Relaxed surfaces of PbEuTe2 (P4/mmm)

Miller indices refer to the conventional cell with roughly a = 4.6 Å, c = 6.6 Å. A slab's termination, or an adsorbate's site, needn't be the most stable one. Unless it was free, the lattice is the bulk crystal's, which may come from another functional.

A (001) slab (4 Eu, 4 Pb and 8 Te atoms), relaxed in r2SCAN+rVV10 with the first 8 atoms held:
16
Lattice="4.6066 0 0 0 9.2132 0 0 0 25.2486" pbc="T T F"
Pb 0 0 10.993
Te 2.303 2.303 10.993
Pb 0 4.607 10.993
Te 2.303 6.91 10.993
Te 0 0 14.256
Eu 2.303 2.303 14.256
Te 0 4.607 14.256
Eu 2.303 6.91 14.256
Te 0 0 7.687
Te 0 4.607 7.687
Eu 2.303 2.303 7.86
Eu 2.303 6.91 7.86
Pb 0 0 17.337
Pb 0 4.607 17.337
Te 2.303 2.303 17.473
Te 2.303 6.91 17.473

A (110) slab (8 Eu, 8 Pb and 16 Te atoms), relaxed in r2SCAN+rVV10:
32
Lattice="9.221 0 0 -0.0156 9.221 0 0 0 25.2321" pbc="T T F"
Te 2.299 2.303 7.651
Te 6.909 2.302 7.681
Te 2.291 6.913 7.681
Te 6.902 6.914 7.651
Eu 9.21 4.607 7.833
Eu 4.592 9.218 7.833
Pb 4.601 4.609 7.953
Pb 9.204 9.219 7.953
Pb 2.3 2.304 10.756
Pb 6.903 6.915 10.756
Eu 6.911 2.304 10.927
Eu 2.292 6.915 10.927
Te 4.601 4.609 10.996
Te 9.212 4.609 11.012
Te 4.594 9.22 11.012
Te 9.204 9.22 10.996
Te 2.303 2.307 14.236
Te 6.913 2.307 14.22
Te 2.295 6.917 14.22
Te 6.905 6.917 14.236
Eu 4.612 0.001 14.305
Eu -0.007 4.612 14.305
Pb 0.001 0.001 14.476
Pb 4.604 4.612 14.476
Pb 2.303 2.307 17.279
Pb 6.906 6.917 17.279
Eu 6.915 2.308 17.399
Eu 2.297 6.919 17.399
Te 0.002 0.002 17.581
Te 4.613 0.003 17.551
Te -0.005 4.613 17.551
Te 4.605 4.613 17.581

A (111) slab (8 Eu, 8 Pb and 16 Te atoms), relaxed in r2SCAN+rVV10 with the first 16 atoms held:
32
Lattice="7.9879 0 0 2.6746 11.8969 0 0 0 25.6606" pbc="T T F"
Te 1.328 0.593 10.644
Pb 7.988 3.567 10.644
Te 6.66 6.542 10.644
Pb 5.331 9.516 10.644
Te 5.322 2.377 12.102
Eu 3.994 5.351 12.102
Te 2.666 8.325 12.102
Eu 9.325 11.3 12.102
Pb 2.657 1.186 13.559
Te 1.328 4.161 13.559
Pb 7.988 7.135 13.559
Te 6.66 10.109 13.559
Eu 6.651 2.97 15.016
Te 5.322 5.944 15.016
Eu 3.994 8.919 15.016
Te 10.654 11.893 15.016
Te 6.739 2.981 7.853
Te 4.082 8.93 7.853
Pb 7.802 0.082 8.033
Pb 5.146 6.03 8.033
Eu 4.115 1.832 9.231
Te 2.662 4.759 9.165
Eu 9.446 7.781 9.231
Te 7.993 10.708 9.165
Te 3.978 1.773 16.417
Pb 2.359 4.62 16.404
Te 9.31 7.721 16.417
Pb 7.691 10.569 16.404
Eu 1.418 0.628 17.718
Eu 6.749 6.577 17.718
Te 7.933 3.538 17.977
Te 5.276 9.487 17.977

A (113) slab (12 Eu, 12 Pb and 24 Te atoms), relaxed in r2SCAN+rVV10 with the first 16 atoms held:
48
Lattice="12.1938 0 0 3.4806 12.5559 0 0 0 25.4094" pbc="T T F"
Te 6.091 1.692 11.348
Pb 6.961 4.831 11.348
Te 7.831 7.97 11.348
Pb 8.701 11.109 11.348
Te 1.734 2.899 12.252
Eu 2.605 6.038 12.252
Te 3.475 9.177 12.252
Eu 4.345 12.316 12.252
Pb 8.701 0.968 13.157
Te 9.572 4.107 13.157
Pb 10.442 7.246 13.157
Te 11.312 10.385 13.157
Eu 4.345 2.176 14.061
Te 5.215 5.315 14.061
Eu 6.085 8.454 14.061
Te 6.955 11.593 14.061
Te 13.053 3.124 7.718
Te 14.794 9.402 7.718
Pb 0.171 0.094 7.991
Pb 1.912 6.372 7.991
Te 8.6 4.372 8.701
Te 10.34 10.65 8.701
Eu 7.805 1.212 8.819
Eu 9.545 7.49 8.819
Te 4.316 5.563 9.537
Te 6.056 11.841 9.537
Pb 3.158 2.542 9.571
Pb 4.899 8.82 9.571
Te 10.476 0.47 10.398
Eu 11.291 3.619 10.362
Te 12.217 6.748 10.398
Eu 13.031 9.897 10.362
Te 11.382 0.24 15.032
Te 13.123 6.517 15.032
Pb 12.226 3.358 15.33
Pb 13.967 9.636 15.33
Te 6.961 1.451 15.844
Eu 7.946 4.559 15.765
Te 8.701 7.729 15.844
Eu 9.687 10.837 15.765
Pb 3.442 5.59 16.521
Pb 5.183 11.868 16.521
Te 2.636 2.675 16.783
Te 4.377 8.953 16.783
Eu 9.509 0.742 17.514
Eu 11.249 7.02 17.514
Te 10.38 3.879 17.81
Te 12.12 10.157 17.81
